Relaxed point defects in SrY2O4 (Pnma)

Each is one defect in a periodic cell, named by the atoms that it adds and removes. Nearby atoms may have rearranged, and its site needn't be the most stable one. Unless it was free, the lattice is the bulk crystal's, which may come from another functional.

C in place of one O atom (CO95Sr24Y48, atomic moments summing to 1.2 μB), relaxed in r2SCAN:
168
Lattice="-10.0724 -10.2278 0 10.0724 -10.2278 0 -10.0724 0 11.9203" pbc="T T T"
O 1.265 -17.9 0.227
O 1.263 -14.492 0.233
O -8.808 -11.079 0.227
O 1.262 -11.079 0.223
O 1.262 -7.672 0.224
O 1.263 -4.259 0.233
O -5.793 -14.488 0.916
O 4.28 -14.491 0.916
O -5.787 -11.079 0.909
O 4.281 -11.079 0.922
O -5.787 -7.673 0.909
O 4.281 -7.672 0.922
Y -0.781 -17.894 1.304
Y -4.263 -16.193 1.333
Y -0.778 -14.49 1.316
Y -4.262 -12.784 1.329
Y 5.809 -12.786 1.333
Y -0.777 -11.079 1.306
Y -4.257 -9.376 1.328
Y 5.813 -9.376 1.339
Y -0.777 -7.673 1.306
Y -4.262 -5.967 1.328
Y -0.778 -4.262 1.316
Y -0.781 -0.858 1.304
Sr 2.488 -16.197 1.78
Sr -7.584 -12.782 1.78
Sr 2.489 -12.785 1.778
Sr -7.567 -9.376 1.754
Sr 2.485 -9.376 1.771
Sr 2.489 -5.966 1.778
O -2.906 -17.898 2.082
O -2.908 -14.489 2.081
O -2.907 -11.08 2.076
O 7.166 -11.082 2.082
O -2.907 -7.672 2.076
O -2.908 -4.263 2.081
O -0.154 -16.196 2.576
O -0.148 -12.782 2.567
O -10.221 -9.376 2.554
O -0.15 -9.376 2.566
O -0.148 -5.97 2.568
O -0.154 -2.556 2.575
O -5.183 -16.194 3.379
O -5.184 -12.78 3.377
O -5.184 -9.376 3.375
O 4.893 -9.376 3.385
O -5.184 -5.972 3.377
O -5.184 -2.558 3.379
O -7.942 -11.082 3.833
O -7.942 -7.67 3.833
O -7.945 -14.488 3.873
O 2.128 -14.492 3.873
O 2.131 -11.08 3.869
O 2.131 -7.672 3.869
Sr -2.546 -16.189 4.167
Sr -2.548 -12.78 4.166
Sr -12.621 -9.376 4.182
Sr -2.551 -9.376 4.169
Sr -2.547 -5.972 4.166
Sr -2.546 -2.562 4.166
Y -5.813 -17.898 4.638
Y -5.813 -14.487 4.634
Y -9.296 -12.782 4.624
Y 0.772 -12.783 4.613
Y -5.822 -11.076 4.635
Y 4.26 -11.082 4.638
Y -9.304 -9.376 4.55
Y 0.773 -9.376 4.611
Y -5.822 -7.676 4.635
Y -9.296 -5.97 4.625
Y 0.772 -5.969 4.613
Y -5.812 -4.265 4.634
O -0.759 -14.483 5.027
O -10.837 -11.078 5.026
O -0.758 -11.077 5.03
O -10.836 -7.674 5.027
O -0.758 -7.674 5.03
O -0.759 -4.269 5.027
O -3.768 -17.89 5.723
O -3.769 -14.489 5.716
O -13.84 -11.089 5.724
O -3.775 -11.079 5.717
O -3.775 -7.673 5.717
O -3.769 -4.263 5.716
O -6.307 -16.194 6.189
O -6.302 -12.793 6.185
O -6.303 -9.375 6.194
O 3.776 -9.375 6.191
O -6.302 -5.957 6.185
O -6.307 -2.557 6.189
O -9.316 -16.212 6.871
O -9.33 -12.846 6.877
O 0.756 -12.767 6.871
C -9.205 -9.374 6.928
O 0.758 -9.376 6.871
O -9.329 -5.905 6.877
Y -4.27 -16.186 7.272
Y -10.847 -14.523 7.289
Y -0.775 -14.456 7.289
Y -4.253 -12.785 7.265
Y -10.879 -11.155 7.284
Y -0.774 -11.071 7.287
Y -14.322 -9.375 7.269
Y -4.268 -9.375 7.272
Y -0.774 -7.68 7.287
Y -10.878 -7.596 7.286
Y -4.253 -5.965 7.264
Y -4.27 -2.564 7.272
Sr -7.527 -17.907 7.736
Sr -7.535 -14.516 7.737
Sr 2.546 -11.072 7.736
Sr -7.535 -4.235 7.737
Sr -7.474 -11.17 7.772
Sr -7.472 -7.58 7.772
O -12.217 -12.831 8.048
O -2.132 -12.765 8.04
O -12.184 -9.375 8.01
O -2.133 -9.375 8.034
O -2.132 -5.985 8.04
O -12.218 -5.919 8.048
O -4.882 -17.899 8.53
O -4.899 -14.482 8.528
O -14.955 -11.079 8.53
O -4.878 -11.086 8.538
O -4.878 -7.664 8.539
O -4.899 -4.269 8.528
O -9.924 -17.9 9.336
O -9.927 -14.499 9.341
O -9.954 -11.098 9.341
O 0.148 -11.078 9.336
O -9.957 -7.652 9.344
O -9.927 -4.251 9.341
O -7.167 -16.197 9.826
O -7.17 -12.79 9.845
O -17.238 -9.375 9.83
O -7.17 -5.961 9.845
O -7.167 -2.553 9.826
O -7.159 -9.375 9.852
Sr -12.565 -14.495 10.132
Sr -12.564 -11.081 10.131
Sr -2.496 -11.078 10.126
Sr -12.564 -7.671 10.131
Sr -2.496 -7.673 10.126
Sr -12.565 -4.257 10.132
Y -9.299 -19.603 10.596
Y -9.296 -16.197 10.599
Y -5.813 -14.489 10.579
Y -9.304 -12.791 10.602
Y -15.881 -11.08 10.575
Y -5.809 -11.078 10.591
Y -9.302 -9.375 10.571
Y -15.881 -7.67 10.575
Y -5.808 -7.672 10.591
Y -9.304 -5.959 10.602
Y -5.813 -4.261 10.579
Y -9.296 -2.553 10.599
O -14.355 -12.786 10.991
O -4.283 -12.786 10.999
O -14.353 -9.375 10.991
O -4.282 -9.375 11.003
O -14.355 -5.965 10.991
O -4.283 -5.965 10.999
O -11.341 -16.196 11.68
O -11.345 -12.789 11.683
O -11.34 -9.376 11.675
O -1.269 -9.376 11.675
O -11.345 -5.962 11.683
O -11.341 -2.555 11.68

C in place of one O atom (CO95Sr24Y48, charge -1, atomic moments summing to 0.7 μB), loosely relaxed in r2SCAN:
168
Lattice="-10.0724 -10.2278 0 10.0724 -10.2278 0 -10.0724 0 11.9203" pbc="T T T"
O 1.267 -17.901 0.234
O 1.265 -14.492 0.234
O -8.805 -11.078 0.234
O 1.26 -11.079 0.223
O 1.26 -7.672 0.223
O 1.265 -4.259 0.234
O -5.789 -14.488 0.92
O 4.283 -14.492 0.92
O -5.788 -11.08 0.916
O 4.282 -11.081 0.918
O -5.788 -7.672 0.916
O 4.282 -7.671 0.918
Y -0.773 -17.898 1.326
Y -4.261 -16.194 1.334
Y -0.774 -14.488 1.315
Y -4.257 -12.781 1.33
Y 5.811 -12.785 1.334
Y -0.775 -11.078 1.299
Y -4.259 -9.376 1.325
Y 5.813 -9.376 1.337
Y -0.775 -7.674 1.299
Y -4.257 -5.971 1.33
Y -0.774 -4.264 1.315
Y -0.773 -0.854 1.326
Sr 2.489 -16.2 1.79
Sr -7.583 -12.779 1.79
Sr 2.487 -12.785 1.774
Sr -7.593 -9.376 1.814
Sr 2.48 -9.376 1.753
Sr 2.487 -5.966 1.774
O -2.908 -17.898 2.079
O -2.906 -14.49 2.079
O -2.902 -11.079 2.079
O 7.164 -11.082 2.079
O -2.902 -7.673 2.079
O -2.906 -4.262 2.079
O -0.133 -16.185 2.564
O -0.145 -12.779 2.569
O -10.231 -9.376 2.574
O -0.148 -9.376 2.568
O -0.145 -5.973 2.569
O -0.133 -2.567 2.564
O -5.187 -16.194 3.379
O -5.171 -12.783 3.377
O -5.171 -9.376 3.371
O 4.894 -9.376 3.384
O -5.171 -5.969 3.377
O -5.187 -2.558 3.379
O -7.93 -11.089 3.849
O -7.93 -7.663 3.849
O -7.94 -14.493 3.867
O 2.132 -14.487 3.867
O 2.132 -11.082 3.863
O 2.132 -7.671 3.863
Sr -2.546 -16.185 4.17
Sr -2.54 -12.782 4.169
Sr -12.613 -9.376 4.183
Sr -2.537 -9.376 4.166
Sr -2.54 -5.97 4.169
Sr -2.546 -2.567 4.17
Y -5.813 -17.898 4.639
Y -5.812 -14.482 4.637
Y -9.294 -12.769 4.63
Y 0.776 -12.789 4.619
Y -5.811 -11.073 4.64
Y 4.259 -11.082 4.639
Y 0.782 -9.376 4.614
Y -5.81 -7.679 4.64
Y -9.294 -5.983 4.63
Y 0.776 -5.962 4.619
Y -5.812 -4.27 4.637
Y -9.326 -9.376 4.661
O -0.76 -14.474 5.027
O -10.87 -11.14 4.991
O -0.747 -11.075 5.031
O -0.747 -7.676 5.031
O -10.87 -7.611 4.991
O -0.76 -4.278 5.027
O -3.777 -17.896 5.729
O -3.769 -14.489 5.72
O -13.85 -11.084 5.729
O -3.745 -11.091 5.718
O -3.744 -7.661 5.718
O -3.769 -4.263 5.72
O -6.313 -16.191 6.185
O -6.289 -12.79 6.181
O -6.204 -9.375 6.172
O 3.756 -9.375 6.185
O -6.288 -5.961 6.181
O -6.313 -2.56 6.185
O -9.316 -16.208 6.877
O -9.325 -12.85 6.88
O 0.757 -12.771 6.877
C -9.264 -9.375 6.915
O 0.759 -9.376 6.874
O -9.324 -5.901 6.88
Y -4.268 -16.188 7.277
Y -10.852 -14.494 7.292
Y -0.779 -14.485 7.292
Y -4.25 -12.785 7.269
Y -10.865 -11.087 7.258
Y -0.771 -11.079 7.29
Y -14.338 -9.375 7.279
Y -4.24 -9.375 7.27
Y -10.865 -7.664 7.258
Y -0.771 -7.672 7.29
Y -4.249 -5.966 7.269
Y -4.267 -2.563 7.277
Sr -7.53 -17.9 7.742
Sr -7.538 -14.496 7.738
Sr -7.484 -11.118 7.738
Sr 2.542 -11.079 7.742
Sr -7.483 -7.633 7.738
Sr -7.538 -4.256 7.737
O -2.129 -12.768 8.048
O -2.11 -9.375 8.045
O -2.129 -5.983 8.048
O -12.237 -12.841 8.064
O -12.248 -9.375 8.073
O -12.238 -5.909 8.064
O -4.913 -17.894 8.528
O -4.91 -14.48 8.529
O -14.985 -11.085 8.528
O -4.853 -11.08 8.547
O -4.852 -7.671 8.547
O -4.909 -4.271 8.529
O -9.919 -17.901 9.341
O -9.931 -14.502 9.348
O 0.153 -11.077 9.341
O -9.931 -4.248 9.348
O -9.994 -11.105 9.364
O -9.994 -7.646 9.364
O -7.171 -16.195 9.834
O -17.243 -9.375 9.83
O -7.171 -2.555 9.834
O -7.17 -12.788 9.854
O -7.155 -9.375 9.875
O -7.17 -5.962 9.853
Sr -12.565 -14.488 10.13
Sr -12.558 -11.081 10.112
Sr -2.49 -11.081 10.132
Sr -12.558 -7.671 10.112
Sr -2.49 -7.671 10.133
Sr -12.565 -4.264 10.13
Y -9.314 -9.375 10.547
Y -9.296 -19.603 10.608
Y -9.299 -16.196 10.605
Y -5.817 -14.489 10.581
Y -9.307 -12.786 10.596
Y -15.887 -11.078 10.582
Y -5.809 -11.08 10.584
Y -15.887 -7.673 10.582
Y -5.809 -7.671 10.584
Y -9.307 -5.965 10.596
Y -5.817 -4.262 10.581
Y -9.299 -2.555 10.605
O -14.362 -12.785 10.993
O -4.281 -12.791 11.002
O -14.363 -9.376 10.989
O -4.276 -9.376 11.006
O -14.362 -5.966 10.993
O -4.281 -5.961 11.002
O -11.34 -16.198 11.685
O -11.348 -12.794 11.69
O -11.345 -9.376 11.682
O -1.264 -9.376 11.684
O -11.348 -5.958 11.69
O -11.34 -2.553 11.685
